Relaxed structures: I4/mmm ZrH2(101) on F-43m InAs(110)

8 cells of ZrH2(101) on 3 of InAs(110), with [1-3-1] along [001]; the film is strained by +3.5% and −4.4% in the plane and +0.4% along its normal. The learned potential PET-MAD placed the film on the substrate, for up to three pairs of terminations. DFT then relaxed up to 6 Å on each side of the interface, with the rest of the substrate held and the rest of the film rigid, and the same atoms of each slab alone.

The interface (33 As, 64 H, 33 In and 32 Zr atoms), relaxed in r2SCAN+rVV10:
162
Lattice="0 6.0877 0 -12.914 0 0 0 0 48" pbc="T T F"
As -10.756 1.722 7.275
As -6.452 1.722 7.275
As -2.147 1.722 7.275
In -12.911 0.433 8.007
In -8.607 0.433 8.007
In -4.302 0.433 8.007
In -10.752 3.034 9.586
In -6.447 3.034 9.586
In -2.143 3.034 9.586
As -12.905 4.554 9.709
As -8.6 4.554 9.709
As -4.296 4.554 9.709
As -10.758 1.553 11.802
As -6.453 1.553 11.802
As -2.148 1.553 11.802
In -12.911 0.021 11.861
In -8.606 0.021 11.861
In -4.301 0.021 11.861
In -10.762 3.044 13.978
In -6.457 3.044 13.978
In -2.152 3.044 13.978
As -8.609 4.566 13.978
As -4.305 4.566 13.978
As 0 4.566 13.978
In -8.609 0 16.13
In -4.305 0 16.13
In 0 0 16.13
As -10.762 1.522 16.13
As -6.457 1.522 16.13
As -2.152 1.522 16.13
In -10.762 3.044 18.283
In -6.457 3.044 18.283
In -2.152 3.044 18.283
As -8.609 4.566 18.283
As -4.305 4.566 18.283
As 0 4.566 18.283
In -8.609 0 20.435
In -4.305 0 20.435
In 0 0 20.435
As -10.762 1.522 20.435
As -6.457 1.522 20.435
As -2.152 1.522 20.435
In -10.762 3.044 22.587
In -6.457 3.044 22.587
In -2.152 3.044 22.587
As -8.609 4.566 22.587
As -4.305 4.566 22.587
As 0 4.566 22.587
In -8.615 0.109 24.616
As -10.819 1.499 24.712
As -6.411 1.499 24.713
In -4.23 6.066 24.752
In -0.088 6.067 24.75
As -2.159 1.602 24.856
As -8.621 4.684 26.718
In -10.719 3.1 26.778
In -6.522 3.1 26.779
As -4.309 4.519 26.901
As -0.019 4.518 26.897
In -2.165 2.893 27.258
In -12.418 6.014 28.983
In -8.628 6.002 28.958
In -4.833 6.021 28.983
As -10.531 2.059 29.196
As -6.724 2.055 29.194
As -2.171 1.309 29.517
H -3.698 4.287 30.788
H -0.649 4.285 30.784
H -10.277 4.379 30.849
H -6.985 4.38 30.848
H -8.632 1.247 31.161
H -11.973 1.26 31.208
H -5.29 1.262 31.211
Zr -8.632 3.244 31.273
Zr -11.859 3.243 31.443
Zr -5.401 3.247 31.446
Zr -10.311 0.224 31.46
Zr -6.952 0.225 31.463
Zr -3.707 0.181 31.63
Zr -0.639 0.177 31.626
Zr -2.173 3.176 31.587
H -10.238 2.201 32.206
H -7.029 2.203 32.206
H -8.634 5.188 32.179
H -3.848 2.193 32.252
H -0.5 2.192 32.25
H -2.175 5.084 32.295
H -11.891 5.173 32.261
H -5.375 5.176 32.263
H -2.171 1.233 32.419
H -8.641 3.082 33.474
H -10.251 0.034 33.559
H -7.033 0.035 33.56
H -11.845 3.082 33.561
H -5.437 3.083 33.562
H -2.183 3.067 33.638
H -3.806 0.022 33.691
H -0.561 0.02 33.689
Zr -10.236 1.993 34.277
Zr -7.049 1.994 34.278
Zr -11.844 5.027 34.324
Zr -8.643 5.024 34.262
Zr -5.441 5.029 34.324
Zr -3.837 2.008 34.367
Zr -0.531 2.005 34.366
Zr -2.185 5.02 34.381
H -11.848 0.882 35.023
H -8.648 0.866 35.008
H -5.446 0.884 35.024
H -2.189 0.899 35.024
H -10.243 3.918 35.011
H -7.051 3.919 35.01
H -3.823 3.939 35.033
H -0.556 3.937 35.033
H -10.276 1.719 36.391
H -7.047 1.719 36.391
H -3.819 1.719 36.391
H -0.59 1.719 36.391
H -11.89 4.763 36.391
H -8.662 4.763 36.391
H -5.433 4.763 36.391
H -2.205 4.763 36.391
Zr -11.907 0.634 37.09
Zr -8.678 0.634 37.09
Zr -5.45 0.634 37.09
Zr -2.221 0.634 37.09
Zr -10.293 3.677 37.09
Zr -7.064 3.677 37.09
Zr -3.836 3.677 37.09
Zr -0.607 3.677 37.09
H -11.918 2.562 37.854
H -8.689 2.562 37.854
H -5.461 2.562 37.854
H -2.232 2.562 37.854
H -10.303 5.605 37.854
H -7.075 5.605 37.854
H -3.846 5.605 37.854
H -0.618 5.605 37.854
H -11.968 0.327 39.218
H -8.74 0.327 39.218
H -5.511 0.327 39.218
H -2.283 0.327 39.218
H -10.354 3.371 39.218
H -7.125 3.371 39.218
H -3.897 3.371 39.218
H -0.668 3.371 39.218
Zr -11.973 2.263 39.881
Zr -8.744 2.263 39.881
Zr -5.516 2.263 39.881
Zr -2.287 2.263 39.881
Zr -10.358 5.307 39.881
Zr -7.13 5.307 39.881
Zr -3.902 5.307 39.881
Zr -0.673 5.307 39.881
H -10.361 1.219 40.737
H -7.132 1.219 40.737
H -3.904 1.219 40.737
H -0.675 1.219 40.737
H -11.975 4.263 40.737
H -8.746 4.263 40.737
H -5.518 4.263 40.737
H -2.289 4.263 40.737

The strained slab of I4/mmm ZrH2(101) alone (64 H and 32 Zr atoms), relaxed in r2SCAN+rVV10:
96
Lattice="0 6.0877 0 -12.914 0 0 0 0 24" pbc="T T F"
H -11.84 1.451 6.978
H -8.611 1.451 6.978
H -5.383 1.451 6.978
H -2.154 1.451 6.978
H -10.226 4.495 6.978
H -6.997 4.495 6.978
H -3.769 4.495 6.978
H -0.54 4.495 6.978
Zr -10.225 0.391 7.839
Zr -6.997 0.391 7.839
Zr -3.768 0.39 7.839
Zr -0.54 0.39 7.839
Zr -11.839 3.434 7.839
Zr -8.611 3.434 7.839
Zr -5.382 3.434 7.839
Zr -2.154 3.434 7.839
H -10.23 2.335 8.491
H -7.001 2.335 8.491
H -3.773 2.335 8.491
H -0.544 2.335 8.491
H -11.844 5.379 8.491
H -8.616 5.379 8.491
H -5.387 5.379 8.491
H -2.159 5.379 8.491
H -10.252 0.18 9.858
H -7.024 0.18 9.858
H -3.795 0.18 9.858
H -0.567 0.18 9.858
H -11.867 3.224 9.858
H -8.638 3.224 9.858
H -5.41 3.224 9.858
H -2.181 3.224 9.858
Zr -10.259 2.115 10.619
Zr -7.031 2.115 10.619
Zr -3.802 2.115 10.619
Zr -0.574 2.115 10.619
Zr -11.874 5.159 10.619
Zr -8.645 5.159 10.619
Zr -5.417 5.159 10.619
Zr -2.188 5.159 10.619
H -11.879 1.008 11.311
H -8.65 1.008 11.311
H -5.422 1.008 11.311
H -2.193 1.008 11.311
H -10.265 4.052 11.311
H -7.036 4.052 11.311
H -3.808 4.052 11.311
H -0.579 4.052 11.311
H -10.29 1.805 12.674
H -7.061 1.805 12.674
H -3.833 1.805 12.674
H -0.604 1.805 12.674
H -11.904 4.849 12.674
H -8.675 4.849 12.674
H -5.447 4.849 12.674
H -2.219 4.849 12.674
Zr -11.921 0.72 13.373
Zr -8.692 0.72 13.373
Zr -5.464 0.72 13.373
Zr -2.235 0.72 13.373
Zr -10.306 3.764 13.373
Zr -7.078 3.764 13.373
Zr -3.849 3.764 13.373
Zr -0.621 3.764 13.373
H -11.931 2.648 14.137
H -8.703 2.648 14.137
H -5.474 2.648 14.137
H -2.246 2.648 14.137
H -10.317 5.692 14.137
H -7.089 5.692 14.137
H -3.86 5.692 14.137
H -0.632 5.692 14.137
H -11.982 0.413 15.501
H -8.753 0.413 15.501
H -5.525 0.413 15.501
H -2.296 0.413 15.501
H -10.368 3.457 15.501
H -7.139 3.457 15.501
H -3.911 3.457 15.501
H -0.682 3.457 15.501
Zr -11.987 2.35 16.164
Zr -8.758 2.35 16.164
Zr -5.53 2.35 16.164
Zr -2.301 2.35 16.164
Zr -10.372 5.394 16.164
Zr -7.144 5.394 16.164
Zr -3.915 5.394 16.164
Zr -0.687 5.394 16.164
H -10.374 1.305 17.02
H -7.146 1.305 17.02
H -3.917 1.305 17.02
H -0.689 1.305 17.02
H -11.989 4.349 17.02
H -8.76 4.349 17.02
H -5.532 4.349 17.02
H -2.303 4.349 17.02
